Relaxed surfaces of Zr4TlC2 (Cmcm)

Miller indices refer to the conventional cell with roughly a = 3.5 Å, b = 11.6 Å, c = 12.2 Å. A slab's termination, or an adsorbate's site, needn't be the most stable one. Unless it was free, the lattice is the bulk crystal's, which may come from another functional.

A (001) slab (4 C, 2 Tl and 8 Zr atoms), relaxed in r2SCAN with the first 5 atoms held:
14
Lattice="3.4639 0 0 1.7319 5.7971 0 0 0 25.3815" pbc="T T F"
Zr 1.732 1.023 11.786
Tl 1.732 4.525 11.786
Zr 3.464 2.989 13.596
C 1.732 1.571 14.108
Zr 0 0 14.834
Zr 1.732 2.821 7.495
C 3.464 4.14 8.068
Zr 1.732 5.779 8.821
C 1.732 1.552 9.393
Zr 3.464 2.934 9.998
C 3.464 4.216 15.514
Zr 1.732 2.766 16.102
Zr 3.465 4.871 17.615
Tl 3.463 1.493 18.242

A (130) slab (16 C, 8 Tl and 32 Zr atoms), relaxed in r2SCAN:
56
Lattice="7.7848 0 0 0 12.1911 0 0 0 24.4371" pbc="T T F"
Tl 7.608 9.143 7.261
Zr 5.392 7.176 7.813
Zr 5.392 11.111 7.813
Zr 2.722 9.143 7.88
C 3.246 6.865 8.203
C 3.246 11.422 8.203
C 6.241 0.755 8.599
C 6.241 5.341 8.599
Zr 0.873 6.216 8.614
Zr 0.873 12.071 8.614
Tl 1.739 3.048 8.703
Zr 6.707 3.048 8.847
Zr 4.045 1.278 9.038
Zr 4.045 4.818 9.038
Tl 5.465 9.143 9.929
Zr 0.532 9.143 10.284
Zr 3.153 7.356 10.454
Zr 3.153 10.931 10.454
C 0.858 6.826 10.721
C 0.858 11.46 10.721
Zr 6.323 6.104 10.978
Zr 6.323 12.182 10.978
C 4.027 0.752 11.214
C 4.027 5.344 11.214
Zr 1.785 1.265 11.466
Zr 1.785 4.83 11.466
Zr 4.451 3.048 11.628
Tl 7.292 3.048 11.649
Tl 3.04 9.143 12.788
Zr 5.881 9.143 12.809
Zr 0.763 7.361 12.971
Zr 0.763 10.926 12.971
C 6.305 6.847 13.223
C 6.305 11.439 13.223
Zr 4.009 0.009 13.459
Zr 4.009 6.087 13.459
C 1.689 0.731 13.716
C 1.689 5.365 13.716
Zr 7.179 1.26 13.983
Zr 7.179 4.835 13.983
Zr 2.016 3.048 14.153
Tl 4.867 3.048 14.508
Zr 6.287 7.373 15.399
Zr 6.287 10.914 15.399
Zr 3.625 9.143 15.59
Tl 0.808 9.143 15.734
Zr 1.674 0.121 15.823
Zr 1.674 5.975 15.823
C 4.091 6.85 15.838
C 4.091 11.437 15.838
C 7.086 0.769 16.234
C 7.086 5.326 16.234
Zr 4.94 1.08 16.624
Zr 7.61 3.048 16.557
Zr 4.94 5.015 16.624
Tl 2.724 3.048 17.176

A (023) slab (32 C, 16 Tl and 64 Zr atoms), relaxed in r2SCAN:
112
Lattice="6.9278 0 0 1.7319 21.2386 0 0 0 28.3103" pbc="T T F"
Zr 1.732 17.854 7.945
Zr 3.464 1.932 7.996
Zr 6.928 1.998 7.98
Zr 3.355 20.659 8.083
Zr 7.037 20.659 8.083
Zr 3.463 6.588 8.474
Zr 6.928 6.585 8.474
Tl 1.743 4.156 8.87
Tl 5.185 4.156 8.87
C 1.73 7.896 8.907
C 5.197 7.897 8.908
Tl 1.73 14.921 8.938
Tl 5.197 14.919 9.063
C 3.338 18.622 9.139
C 7.054 18.623 9.139
C 3.464 0.226 9.305
C 6.928 0.339 9.407
Zr 3.466 9.5 9.45
Zr 6.926 9.496 9.452
C 1.732 11.099 9.613
C 5.195 11.101 9.607
Zr 3.454 12.63 9.809
Zr 6.937 12.627 9.805
Zr 5.196 19.359 10.173
Zr 1.733 19.584 10.444
Zr 3.422 16.738 10.597
Zr 6.97 16.742 10.6
Zr 1.726 1.237 10.836
Zr 5.203 1.237 10.835
Zr 1.732 6.887 11.092
Zr 5.196 6.885 11.092
Zr 3.463 4.244 11.328
Zr 6.929 4.247 11.325
Zr 1.737 11.115 11.861
Zr 5.19 11.119 11.853
C 6.93 12.562 12.136
C 3.462 12.569 12.154
C 3.464 2.123 12.302
C 6.928 2.127 12.303
Tl 3.466 8.782 12.451
Tl 6.926 8.785 12.454
Zr 1.729 14.248 12.483
Zr 5.2 14.228 12.5
C 1.731 5.123 12.6
C 5.197 5.123 12.599
Tl 3.551 19.684 12.662
Tl 6.841 19.679 12.661
C 3.461 15.918 12.801
C 6.93 15.924 12.803
Zr 1.739 17.4 13.19
Zr 5.188 17.35 13.179
Zr 1.727 3.015 13.5
Zr 5.201 3.015 13.5
Zr 6.926 0.341 13.857
Zr 3.466 0.403 13.9
Zr 3.464 5.994 14.155
Zr 6.928 5.996 14.156
Zr 6.926 11.587 14.41
Zr 3.465 11.65 14.453
Zr 1.737 8.975 14.81
Zr 5.19 8.975 14.81
Zr 3.457 15.829 15.121
Zr 6.935 15.878 15.132
C 1.735 17.311 15.51
C 5.193 17.305 15.507
Tl 1.645 13.545 15.648
Tl 5.282 13.55 15.649
C 1.733 6.867 15.71
C 5.195 6.868 15.711
Zr 3.467 18.981 15.827
Zr 6.924 19.001 15.81
Tl 3.466 3.205 15.856
Tl 6.926 3.208 15.86
C 3.464 9.863 16.007
C 6.928 9.867 16.008
C 1.734 20.66 16.156
C 5.194 20.666 16.175
Zr 1.727 0.875 16.449
Zr 5.201 0.871 16.457
Zr 3.463 7.743 16.986
Zr 6.929 7.746 16.982
Zr 1.732 5.103 17.218
Zr 5.196 5.105 17.218
Zr 1.738 10.753 17.474
Zr 5.189 10.753 17.476
Zr 1.774 16.491 17.713
Zr 5.154 16.487 17.71
Zr 3.463 13.645 17.866
Zr 6.927 13.869 18.137
Zr 1.741 20.599 18.501
Zr 5.187 20.602 18.506
C 1.732 0.891 18.697
C 5.196 0.89 18.703
Zr 3.466 2.494 18.858
Zr 6.926 2.491 18.861
C 3.464 11.651 18.903
C 6.927 11.764 19.006
C 1.858 14.607 19.172
C 5.069 14.606 19.171
Tl 6.927 18.31 19.247
C 1.733 4.094 19.403
C 5.195 4.093 19.402
Tl 1.721 7.834 19.441
Tl 5.207 7.835 19.44
Tl 3.466 18.308 19.372
Zr 3.463 5.406 19.836
Zr 6.929 5.402 19.836
Zr 1.841 12.57 20.227
Zr 5.086 12.57 20.228
Zr 3.464 9.992 20.33
Zr 6.928 10.058 20.314
Zr 3.464 15.375 20.366

A (011) slab (12 C, 6 Tl and 24 Zr atoms), relaxed in r2SCAN with the first 18 atoms held:
42
Lattice="3.4639 0 0 0 16.824 0 0 0 27.7325" pbc="T T F"
Tl 0 0.488 11.697
Zr 1.732 6.406 11.701
Zr 1.732 14.942 11.831
Zr 0 9.071 11.878
C 1.732 4.13 12.157
C 0 7.011 13.081
Zr 1.732 2.07 13.361
Zr 0 13.023 13.407
Zr 0 4.735 13.538
Tl 1.732 10.654 13.541
C 1.732 14.372 14.081
Zr 1.732 7.568 14.72
Zr 0 15.98 14.72
C 1.732 0.765 15.358
Tl 1.732 4.483 15.898
Zr 0 10.401 15.901
Zr 0 2.113 16.032
Zr 1.732 13.066 16.078
Zr 0 2.202 7.494
Zr 1.732 4.743 7.854
C 0 0.089 8.205
C 1.732 2.847 8.89
Zr 0 14.811 9.113
Tl 0 6.729 9.225
Zr 1.732 9.231 9.259
Zr 1.732 0.627 9.408
C 0 10.457 9.909
Zr 0 3.554 10.542
Zr 1.732 12.011 10.647
C 0 13.581 11.127
C 0 8.133 16.384
C 1.732 11.044 17.306
Zr 0 6.128 17.525
Zr 1.732 0.235 17.705
Zr 1.732 8.763 17.817
Tl 0 14.61 18.044
C 0 1.701 18.237
Zr 0 11.533 18.599
Zr 1.732 3.26 18.697
C 0 4.78 19.514
Zr 1.732 6.013 20.168
Tl 0 8.589 20.371
